Relaxed surfaces of Sc2TiN3 (P-3m1)

Miller indices refer to the conventional cell with roughly a = 3.1 Å, c = 7.7 Å. A slab's termination, or an adsorbate's site, needn't be the most stable one. Unless it was free, the lattice is the bulk crystal's, which may come from another functional.

A (10-12) slab (15 N, 10 Sc and 5 Ti atoms), relaxed in r2SCAN:
30
Lattice="3.1033 0 0 0 9.3468 0 0 0 23.7955" pbc="T T F"
Sc 1.552 1.563 7.503
N 0 3.139 7.462
Sc 1.552 4.719 7.54
N 0 9.233 7.513
N 0 6.331 7.578
Ti 1.552 7.775 7.713
Sc 0 0.038 9.722
N 1.552 1.587 9.65
Sc 0 3.174 9.708
N 1.552 4.76 9.705
N 1.552 7.75 9.657
Ti 0 6.21 9.759
N 0 0.037 11.898
Sc 1.552 1.629 11.909
N 0 3.216 11.93
Ti 1.552 4.71 11.898
N 0 6.204 11.865
Sc 1.552 7.791 11.886
Ti 0 3.211 14.036
Sc 0 0.035 14.073
N 1.552 1.67 14.139
N 1.552 4.661 14.09
Sc 0 6.246 14.087
N 1.552 7.833 14.145
Ti 1.552 1.645 16.082
N 0 3.09 16.217
N 0 0.187 16.283
Sc 1.552 4.701 16.256
N 0 6.281 16.334
Sc 1.552 7.857 16.293
